Relaxed crystal structures

Sc3GaN4 (P-43m), relaxed in r2SCAN:
{"group": "P-43m", "cell": {"a": 4.783}, "sites": [["Sc", "3c", 0, 0.5, 0.5], ["Ga", "1a", 0, 0, 0], ["N", "4e", 0.2418, 0.2418, 0.2418]]}

Sc3GaN4 (R-3m), relaxed in r2SCAN:
{"group": "R-3m", "cell": {"a": 3.147, "c": 30.405}, "sites": [["Ga", "3a", 0, 0, 0], ["Sc", "3b", 0, 0, 0.5], ["Sc", "6c", 0, 0, 0.2526], ["N", "6c", 0, 0, 0.1238], ["N", "6c", 0, 0, 0.3721]]}

Sc3GaN4 (P2/m), relaxed in r2SCAN:
{"group": "P2/m", "cell": {"a": 5.598, "b": 3.16, "c": 10.497, "beta": 98.26}, "sites": [["Ga", "2m", 0.2348, 0, 0.0405], ["N", "2m", 0.9187, 0, 0.1313], ["N", "2n", 0.3904, 0.5, 0.1302], ["Sc", "2m", 0.6101, 0, 0.247], ["Sc", "2n", 0.0982, 0.5, 0.2524], ["N", "2m", 0.3006, 0, 0.3766], ["N", "2n", 0.7997, 0.5, 0.3739], ["Sc", "1c", 0, 0, 0.5], ["Sc", "1h", 0.5, 0.5, 0.5]]}

Sc3GaN4 (R3m), relaxed in r2SCAN:
{"group": "R3m", "cell": {"a": 3.2, "c": 31.385}, "sites": [["N", "3a", 0, 0, 0], ["Ga", "3a", 0, 0, 0.6963], ["N", "3a", 0, 0, 0.7542], ["Sc", "3a", 0, 0, 0.4525], ["N", "3a", 0, 0, 0.1675], ["Sc", "3a", 0, 0, 0.8693], ["N", "3a", 0, 0, 0.5838], ["Sc", "3a", 0, 0, 0.2857]]}

Sc3GaN4 (P3m1), relaxed in r2SCAN:
{"group": "P3m1", "cell": {"a": 3.181, "c": 104.061}, "sites": [["N", "1a", 0, 0, 0.999], ["Ga", "1b", "1/3", "2/3", 0.0065], ["N", "1b", "1/3", "2/3", 0.0249], ["Ga", "1a", 0, 0, 0.0315], ["N", "1a", 0, 0, 0.0499], ["Ga", "1b", "1/3", "2/3", 0.0565], ["N", "1b", "1/3", "2/3", 0.0749], ["Ga", "1a", 0, 0, 0.0815], ["N", "1a", 0, 0, 0.0999], ["Ga", "1b", "1/3", "2/3", 0.1065], ["N", "1b", "1/3", "2/3", 0.1249], ["Ga", "1a", 0, 0, 0.1315], ["N", "1a", 0, 0, 0.1499], ["Ga", "1b", "1/3", "2/3", 0.1565], ["N", "1b", "1/3", "2/3", 0.1749], ["Ga", "1a", 0, 0, 0.1815], ["N", "1a", 0, 0, 0.1999], ["Ga", "1b", "1/3", "2/3", 0.2065], ["N", "1b", "1/3", "2/3", 0.2249], ["Ga", "1a", 0, 0, 0.2316], ["N", "1a", 0, 0, 0.2497], ["Sc", "1b", "1/3", "2/3", 0.2599], ["N", "1c", "2/3", "1/3", 0.2737], ["Sc", "1a", 0, 0, 0.2854], ["N", "1b", "1/3", "2/3", 0.2984], ["Sc", "1c", "2/3", "1/3", 0.3104], ["N", "1a", 0, 0, 0.3232], ["Sc", "1b", "1/3", "2/3", 0.3354], ["N", "1c", "2/3", "1/3", 0.3481], ["Sc", "1a", 0, 0, 0.3604], ["N", "1b", "1/3", "2/3", 0.3731], ["Sc", "1c", "2/3", "1/3", 0.3854], ["N", "1a", 0, 0, 0.398], ["Sc", "1b", "1/3", "2/3", 0.4103], ["N", "1c", "2/3", "1/3", 0.423], ["Sc", "1a", 0, 0, 0.4353], ["N", "1b", "1/3", "2/3", 0.4479], ["Sc", "1c", "2/3", "1/3", 0.4602], ["N", "1a", 0, 0, 0.4729], ["Sc", "1b", "1/3", "2/3", 0.4852], ["N", "1c", "2/3", "1/3", 0.4978], ["Sc", "1a", 0, 0, 0.5102], ["N", "1b", "1/3", "2/3", 0.5228], ["Sc", "1c", "2/3", "1/3", 0.5351], ["N", "1a", 0, 0, 0.5477], ["Sc", "1b", "1/3", "2/3", 0.5601], ["N", "1c", "2/3", "1/3", 0.5727], ["Sc", "1a", 0, 0, 0.585], ["N", "1b", "1/3", "2/3", 0.5976], ["Sc", "1c", "2/3", "1/3", 0.61], ["N", "1a", 0, 0, 0.6226], ["Sc", "1b", "1/3", "2/3", 0.6349], ["N", "1c", "2/3", "1/3", 0.6475], ["Sc", "1a", 0, 0, 0.6599], ["N", "1b", "1/3", "2/3", 0.6725], ["Sc", "1c", "2/3", "1/3", 0.6848], ["N", "1a", 0, 0, 0.6974], ["Sc", "1b", "1/3", "2/3", 0.7098], ["N", "1c", "2/3", "1/3", 0.7224], ["Sc", "1a", 0, 0, 0.7347], ["N", "1b", "1/3", "2/3", 0.7474], ["Sc", "1c", "2/3", "1/3", 0.7597], ["N", "1a", 0, 0, 0.7723], ["Sc", "1b", "1/3", "2/3", 0.7846], ["N", "1c", "2/3", "1/3", 0.7973], ["Sc", "1a", 0, 0, 0.8096], ["N", "1b", "1/3", "2/3", 0.8222], ["Sc", "1c", "2/3", "1/3", 0.8345], ["N", "1a", 0, 0, 0.8472], ["Sc", "1b", "1/3", "2/3", 0.8594], ["N", "1c", "2/3", "1/3", 0.8722], ["Sc", "1a", 0, 0, 0.8844], ["N", "1b", "1/3", "2/3", 0.8971], ["Sc", "1c", "2/3", "1/3", 0.9093], ["N", "1a", 0, 0, 0.9221], ["Sc", "1b", "1/3", "2/3", 0.9341], ["N", "1c", "2/3", "1/3", 0.9472], ["Sc", "1a", 0, 0, 0.9589], ["N", "1b", "1/3", "2/3", 0.9726], ["Sc", "1c", "2/3", "1/3", 0.9833]]}

Sc3GaN4 (Pmn21), relaxed in r2SCAN:
{"group": "Pmn2_1", "cell": {"a": 3.178, "b": 63.77, "c": 4.513}, "sites": [["Ga", "2a", 0, 0.0124, 0.1101], ["N", "2a", 0.5, 0.0125, 0.36], ["Ga", "2a", 0.5, 0.0374, 0.61], ["N", "2a", 0, 0.0373, 0.8598], ["Ga", "2a", 0, 0.0621, 0.1107], ["N", "2a", 0.5, 0.0623, 0.3598], ["Ga", "2a", 0.5, 0.0876, 0.6054], ["N", "2a", 0, 0.0869, 0.8567], ["Ga", "2a", 0, 0.1114, 0.0986], ["N", "2a", 0.5, 0.1129, 0.374], ["Sc", "2a", 0, 0.1394, 0.5174], ["N", "2a", 0, 0.1402, -0.0228], ["Sc", "2a", 0.5, 0.1631, 0.0033], ["N", "2a", 0.5, 0.1631, 0.4971], ["Sc", "2a", 0, 0.1887, 0.5003], ["N", "2a", 0, 0.1887, -0.0021], ["Sc", "2a", 0.5, 0.2132, -0.0008], ["N", "2a", 0.5, 0.2132, 0.4986], ["Sc", "2a", 0, 0.2384, 0.4989], ["N", "2a", 0, 0.2384, -0.0013], ["Sc", "2a", 0.5, 0.2632, -0.0012], ["N", "2a", 0.5, 0.2631, 0.4987], ["Sc", "2a", 0, 0.2882, 0.4988], ["N", "2a", 0, 0.2882, -0.0013], ["Sc", "2a", 0.5, 0.313, -0.0012], ["N", "2a", 0.5, 0.313, 0.4987], ["Sc", "2a", 0, 0.338, 0.4988], ["N", "2a", 0, 0.338, -0.0013], ["Sc", "2a", 0.5, 0.3629, -0.0012], ["N", "2a", 0.5, 0.3629, 0.4987], ["Sc", "2a", 0, 0.3878, 0.4988], ["N", "2a", 0, 0.3878, -0.0013], ["Sc", "2a", 0.5, 0.4128, -0.0012], ["N", "2a", 0.5, 0.4128, 0.4987], ["Sc", "2a", 0, 0.4377, 0.4988], ["N", "2a", 0, 0.4377, -0.0013], ["Sc", "2a", 0.5, 0.4626, -0.0012], ["N", "2a", 0.5, 0.4626, 0.4987], ["Sc", "2a", 0, 0.4875, 0.4988], ["N", "2a", 0, 0.4875, -0.0012]]}

Sc3GaN4 (Pmn21), relaxed in r2SCAN:
{"group": "Pmn2_1", "cell": {"a": 3.173, "b": 25.59, "c": 4.537}, "sites": [["Ga", "2a", 0.5, 0.0323, 0.6054], ["N", "2a", 0, 0.0302, 0.8555], ["Ga", "2a", 0, 0.091, 0.098], ["N", "2a", 0.5, 0.0949, 0.3724], ["Sc", "2a", 0, 0.1607, 0.5171], ["N", "2a", 0, 0.1627, 0.9743], ["Sc", "2a", 0.5, 0.2197, 0.0023], ["N", "2a", 0.5, 0.2198, 0.4954], ["Sc", "2a", 0, 0.2835, 0.4991], ["N", "2a", 0, 0.2835, 0.9964], ["Sc", "2a", 0.5, 0.3445, 0.9978], ["N", "2a", 0.5, 0.3445, 0.4971], ["Sc", "2a", 0, 0.4072, 0.4975], ["N", "2a", 0, 0.4073, 0.9972], ["Sc", "2a", 0.5, 0.4688, 0.9974], ["N", "2a", 0.5, 0.4687, 0.4973]]}

Sc3GaN4 (Cmmm), relaxed in r2SCAN:
{"group": "Cmmm", "cell": {"a": 8.975, "b": 6.217, "c": 3.135}, "sites": [["Ga", "2a", 0, 0, 0], ["Sc", "2b", 0.5, 0, 0], ["Sc", "4f", 0.25, 0.25, 0.5], ["N", "4g", 0.2535, 0, 0], ["N", "4j", 0, 0.2406, 0.5]]}

Sc3GaN4 (Pmn21), relaxed in r2SCAN:
{"group": "Pmn2_1", "cell": {"a": 3.176, "b": 38.323, "c": 4.523}, "sites": [["Sc", "2a", 0, 0.0207, 0], ["Sc", "2a", 0, 0.1036, 0], ["Sc", "2a", 0, 0.1864, 0.0002], ["Sc", "2a", 0, 0.269, 0.0018], ["Sc", "2a", 0, 0.351, 0.0193], ["Sc", "2a", 0, 0.6884, 0.0049], ["Sc", "2a", 0, 0.7718, 0.0005], ["Sc", "2a", 0, 0.8548, 0.0001], ["Sc", "2a", 0, 0.9378, 0], ["Ga", "2a", 0, 0.3976, 0.6003], ["Ga", "2a", 0, 0.4796, 0.6122], ["Ga", "2a", 0, 0.5628, 0.6071], ["N", "2a", 0, 0.0207, 0.5], ["N", "2a", 0, 0.1035, 0.5], ["N", "2a", 0, 0.1863, 0.5], ["N", "2a", 0, 0.269, 0.4992], ["N", "2a", 0, 0.3497, 0.478], ["N", "2a", 0, 0.4384, 0.3584], ["N", "2a", 0, 0.5208, 0.3611], ["N", "2a", 0, 0.6048, 0.3755], ["N", "2a", 0, 0.6885, 0.4983], ["N", "2a", 0, 0.7718, 0.4999], ["N", "2a", 0, 0.8548, 0.5], ["N", "2a", 0, 0.9377, 0.5]]}
